Relaxed structures: R-3 BaSnF6(10-10) on Pnna GeAsSe(001)

2 cells of BaSnF6(10-10) on 2 of GeAsSe(001), with [1-21-3] along [100]; the film is strained by −1.6% and −1.6% in the plane and +1.4% along its normal. The learned potential PET-MAD placed the film on the substrate, for up to three pairs of terminations. DFT then relaxed up to 6 Å on each side of the interface, with the rest of the substrate held and the rest of the film rigid, and the same atoms of each slab alone.

The interface (32 As, 18 Ba, 108 F, 32 Ge, 32 Se and 18 Sn atoms), relaxed in r2SCAN+rVV10:
240
Lattice="10.1823 0 0 0 10.1889 0 0 0 57.6" pbc="T T F"
Se 4.739 1.583 7.059
Se 9.83 1.583 7.059
Se 2.9 8.609 7.057
Se 7.992 8.609 7.057
As 2.148 4.232 7.335
As 7.239 4.232 7.335
As 0.402 5.965 7.333
As 5.493 5.965 7.333
Ge 3.823 0 8.541
Ge 8.914 0 8.541
Ge 1.03 2.556 8.733
Ge 6.122 2.556 8.733
Ge 1.521 7.64 8.735
Ge 6.612 7.64 8.735
Ge 3.821 5.096 8.938
Ge 8.912 5.096 8.938
As 2.145 0.879 10.134
As 7.237 0.879 10.134
As 0.406 9.315 10.139
As 5.497 9.315 10.139
Se 4.718 3.491 10.413
Se 9.809 3.491 10.413
Se 2.925 6.698 10.413
Se 8.016 6.698 10.413
Se 2.181 3.502 13.036
Se 7.272 3.502 13.036
Se 0.365 6.687 13.036
Se 5.456 6.687 13.036
As 4.691 0.873 13.271
As 9.783 0.873 13.271
As 2.945 9.316 13.271
As 8.037 9.316 13.271
Ge 1.273 5.094 14.522
Ge 6.364 5.094 14.522
Ge 3.595 2.547 14.697
Ge 8.687 2.547 14.697
Ge 4.041 7.642 14.697
Ge 9.133 7.642 14.697
Ge 1.273 0 14.873
Ge 6.364 0 14.873
As 4.691 4.222 16.124
As 9.783 4.222 16.124
As 2.945 5.967 16.124
As 8.037 5.967 16.124
Se 2.181 1.592 16.359
Se 7.272 1.592 16.359
Se 0.365 8.597 16.359
Se 5.456 8.597 16.359
Se 4.726 1.592 18.958
Se 9.818 1.592 18.958
Se 2.91 8.597 18.958
Se 8.002 8.597 18.958
As 2.146 4.222 19.193
As 7.237 4.222 19.193
As 0.4 5.967 19.193
As 5.491 5.967 19.193
Ge 3.818 0 20.444
Ge 8.909 0 20.444
Ge 1.05 2.547 20.619
Ge 6.141 2.547 20.619
Ge 1.496 7.642 20.619
Ge 6.587 7.642 20.619
Ge 3.818 5.094 20.795
Ge 8.909 5.094 20.795
As 2.146 0.873 22.045
As 7.237 0.873 22.045
As 0.4 9.316 22.045
As 5.491 9.316 22.045
Se 4.726 3.502 22.28
Se 9.818 3.502 22.28
Se 2.91 6.687 22.28
Se 8.002 6.687 22.28
Se 2.187 3.424 24.919
Se 7.282 3.466 24.915
Se 0.332 6.675 24.907
Se 5.45 6.655 24.917
As 4.668 0.827 25.185
As 9.785 0.832 25.21
As 2.928 9.278 25.199
As 8.044 9.28 25.178
Ge 1.264 5.057 26.349
Ge 6.354 5.051 26.39
Ge 3.587 2.507 26.612
Ge 8.667 2.515 26.606
Ge 4.046 7.599 26.598
Ge 9.115 7.592 26.602
Ge 1.268 10.143 26.815
Ge 6.358 10.14 26.76
As 4.67 4.211 28.001
As 9.816 4.187 27.984
As 2.902 5.93 27.977
As 8.038 5.894 28.005
Se 7.217 1.567 28.233
Se 5.481 8.541 28.244
Se 2.153 1.573 28.29
Se 0.376 8.511 28.269
F 8.192 3.539 30.408
F 3.095 8.583 30.386
F 9.14 0.663 30.741
F 4.047 5.737 30.774
F 0.633 2.509 31.446
F 5.721 7.582 31.463
Sn 8.894 2.303 31.785
Sn 3.792 7.399 31.795
Ba 6.395 4.958 31.926
Ba 1.302 10.051 31.884
F 6.955 2.126 32.2
F 1.856 7.216 32.214
F 2.322 4.442 32.544
F 7.413 9.538 32.539
F 3.106 1.619 32.751
F 8.205 6.713 32.755
F 8.855 3.973 32.892
F 3.759 9.08 32.881
F 9.421 1.214 33.359
F 4.318 6.316 33.374
F 4.867 3.421 33.47
F 9.961 8.522 33.462
Sn 2.947 3.221 33.918
Sn 8.044 8.322 33.914
Ba 5.533 0.651 34.005
Ba 0.442 5.745 34.011
F 1.048 2.968 34.368
F 6.145 8.062 34.366
F 1.58 0.132 34.603
F 6.67 5.231 34.609
F 7.307 2.471 34.974
F 2.218 7.562 34.978
F 2.871 4.78 35.134
F 7.962 9.882 35.129
F 3.55 2.048 35.389
F 8.644 7.15 35.388
F 9.132 4.256 35.739
F 4.042 9.349 35.736
Ba 9.738 1.512 36.092
Sn 7.209 4.073 36.115
Ba 4.645 6.608 36.097
Sn 2.119 9.169 36.112
F 5.283 3.882 36.465
F 0.192 8.978 36.465
F 5.819 0.993 36.736
F 0.728 6.088 36.736
F 1.341 3.327 37.1
F 6.432 8.421 37.1
F 2.03 0.582 37.25
F 7.121 5.677 37.25
F 7.734 2.92 37.612
F 2.643 8.014 37.612
F 3.183 5.081 37.858
F 8.274 10.176 37.858
Ba 3.806 2.38 38.248
Sn 1.26 4.926 38.246
Ba 8.897 7.475 38.248
Sn 6.352 10.021 38.246
F 9.519 4.767 38.627
F 4.428 9.861 38.627
F 10.062 1.842 38.879
F 4.971 6.937 38.879
F 5.583 4.176 39.243
F 0.492 9.27 39.243
F 6.272 1.432 39.393
F 1.181 6.526 39.393
F 1.795 3.769 39.756
F 6.886 8.863 39.756
F 2.335 0.836 40.002
F 7.426 5.931 40.002
Sn 0.412 0.681 40.389
Ba 8.049 3.229 40.391
Sn 5.503 5.775 40.389
Ba 2.957 8.324 40.391
F 8.671 0.522 40.77
F 3.58 5.616 40.77
F 4.122 2.691 41.022
F 9.213 7.786 41.022
F 9.826 5.025 41.386
F 4.735 10.119 41.386
F 0.333 2.281 41.536
F 5.424 7.375 41.536
F 6.037 4.618 41.899
F 0.946 9.712 41.899
F 6.577 1.685 42.145
F 1.486 6.78 42.145
Sn 4.654 1.53 42.532
Ba 2.109 4.078 42.534
Sn 9.746 6.625 42.532
Ba 7.2 9.173 42.534
F 2.731 1.371 42.913
F 7.822 6.465 42.913
F 8.365 3.54 43.165
F 3.274 8.635 43.165
F 8.977 0.779 43.53
F 3.886 5.874 43.53
F 4.575 3.13 43.679
F 9.666 8.224 43.679
F 5.189 0.372 44.042
F 0.098 5.467 44.042
F 0.638 2.534 44.288
F 5.729 7.629 44.288
Sn 8.893 2.381 44.666
Ba 6.368 4.94 44.716
Sn 3.802 7.476 44.666
Ba 1.277 10.034 44.716
F 6.972 2.208 45.065
F 1.881 7.302 45.065
F 2.354 4.405 45.404
F 7.446 9.5 45.404
F 3.05 1.673 45.671
F 8.141 6.768 45.671
F 8.807 3.982 45.814
F 3.716 9.076 45.814
F 9.43 1.222 46.175
F 4.339 6.316 46.175
F 4.866 3.5 46.431
F 9.957 8.595 46.431
Ba 5.46 0.714 46.81
Ba 0.369 5.809 46.81
Sn 2.965 3.241 46.884
Sn 8.056 8.335 46.884
F 1.042 3.034 47.314
F 6.133 8.128 47.314
F 1.613 0.145 47.492
F 6.705 5.239 47.492
F 7.226 2.492 47.976
F 2.785 4.847 48.044
F 2.135 7.586 47.976
F 7.876 9.942 48.044
F 3.6 2.031 48.265
F 8.691 7.126 48.265
F 9.148 4.323 48.639
F 4.056 9.417 48.639
Ba 9.703 1.508 48.874
Ba 4.612 6.602 48.874
Sn 7.206 4.162 49.101
Sn 2.115 9.257 49.101
F 5.265 4.004 49.386
F 0.174 9.099 49.386
F 1.874 0.722 50.133
F 6.965 5.816 50.133
F 7.899 2.94 50.479
F 2.808 8.034 50.479

The strained slab of R-3 BaSnF6(10-10) alone (18 Ba, 108 F and 18 Sn atoms), relaxed in r2SCAN+rVV10:
144
Lattice="10.1823 0 0 0 10.1889 0 0 0 33.6" pbc="T T F"
F 8.227 3.499 6.753
F 3.136 8.593 6.753
F 9.143 0.629 7.098
F 4.051 5.723 7.099
F 0.667 2.443 7.824
F 5.759 7.538 7.826
Sn 8.915 2.279 8.131
Sn 3.824 7.373 8.131
Ba 6.414 4.926 8.323
Ba 1.323 10.02 8.323
F 6.979 2.113 8.587
F 1.888 7.207 8.587
F 2.34 4.412 8.942
F 7.431 9.505 8.941
F 3.132 1.591 9.163
F 8.893 3.95 9.248
F 8.223 6.685 9.163
F 3.802 9.044 9.248
F 9.43 1.197 9.724
F 4.338 6.291 9.724
F 4.887 3.398 9.872
F 9.978 8.493 9.872
Sn 2.968 3.199 10.32
Sn 8.059 8.294 10.32
Ba 5.557 0.63 10.398
Ba 0.466 5.725 10.398
F 1.068 2.944 10.771
F 6.159 8.039 10.771
F 1.593 0.117 11.016
F 6.684 5.211 11.016
F 7.321 2.455 11.383
F 2.23 7.55 11.383
F 2.891 4.766 11.529
F 7.982 9.861 11.529
F 3.572 2.032 11.794
F 8.663 7.127 11.794
F 9.147 4.238 12.134
F 4.055 9.332 12.134
Ba 9.75 1.497 12.485
Sn 7.226 4.057 12.524
Ba 4.659 6.591 12.485
Sn 2.135 9.152 12.524
F 5.299 3.869 12.874
F 0.208 8.964 12.874
F 5.838 0.977 13.146
F 0.747 6.071 13.146
F 1.359 3.31 13.511
F 6.45 8.405 13.511
F 2.048 0.566 13.66
F 7.139 5.66 13.66
F 7.753 2.903 14.023
F 2.662 7.998 14.023
F 3.202 5.065 14.269
F 8.293 10.159 14.269
Ba 3.824 2.364 14.658
Sn 1.279 4.91 14.656
Ba 8.916 7.458 14.658
Sn 6.37 10.004 14.656
F 9.538 4.75 15.038
F 4.447 9.845 15.038
F 10.08 1.826 15.29
F 4.989 6.92 15.29
F 5.602 4.159 15.654
F 0.511 9.254 15.654
F 6.291 1.415 15.803
F 1.2 6.509 15.803
F 1.813 3.752 16.166
F 6.904 8.847 16.166
F 2.353 0.82 16.412
F 7.444 5.914 16.412
Sn 0.43 0.665 16.799
Ba 8.067 3.213 16.801
Sn 5.521 5.759 16.799
Ba 2.976 8.307 16.801
F 8.689 0.505 17.181
F 3.598 5.599 17.181
F 4.141 2.675 17.433
F 9.232 7.769 17.433
F 9.844 5.008 17.797
F 4.753 10.103 17.797
F 0.351 2.264 17.946
F 5.442 7.359 17.946
F 6.056 4.601 18.309
F 0.965 9.696 18.309
F 6.596 1.669 18.555
F 1.504 6.763 18.555
Sn 4.673 1.514 18.942
Ba 2.127 4.062 18.945
Sn 9.764 6.608 18.942
Ba 7.219 9.156 18.945
F 2.75 1.354 19.324
F 7.841 6.449 19.324
F 8.383 3.524 19.576
F 3.292 8.618 19.576
F 8.996 0.763 19.94
F 3.905 5.857 19.94
F 4.594 3.113 20.09
F 9.685 8.208 20.09
F 5.207 0.356 20.453
F 0.116 5.45 20.453
F 0.656 2.518 20.698
F 5.747 7.612 20.698
Sn 8.912 2.365 21.076
Ba 6.387 4.923 21.126
Sn 3.821 7.459 21.076
Ba 1.295 10.018 21.126
F 6.991 2.191 21.476
F 1.9 7.285 21.476
F 2.373 4.389 21.815
F 7.464 9.483 21.815
F 3.068 1.657 22.081
F 8.159 6.751 22.081
F 8.826 3.965 22.224
F 3.735 9.06 22.224
F 9.448 1.205 22.585
F 4.357 6.299 22.585
F 4.885 3.484 22.841
F 9.976 8.578 22.841
Ba 5.479 0.698 23.221
Ba 0.388 5.792 23.221
Sn 2.983 3.224 23.295
Sn 8.074 8.319 23.295
F 1.06 3.017 23.725
F 6.151 8.111 23.725
F 1.632 0.128 23.903
F 6.723 5.223 23.903
F 7.245 2.475 24.386
F 2.154 7.57 24.386
F 2.803 4.831 24.455
F 7.894 9.925 24.455
F 3.618 2.015 24.676
F 8.71 7.109 24.676
F 9.166 4.306 25.049
F 4.075 9.4 25.049
Ba 9.722 1.491 25.285
Ba 4.631 6.585 25.285
Sn 7.225 4.146 25.512
Sn 2.134 9.24 25.512
F 5.283 3.988 25.797
F 0.192 9.082 25.797
F 1.892 0.705 26.543
F 6.983 5.8 26.543
F 7.917 2.923 26.889
F 2.826 8.018 26.889
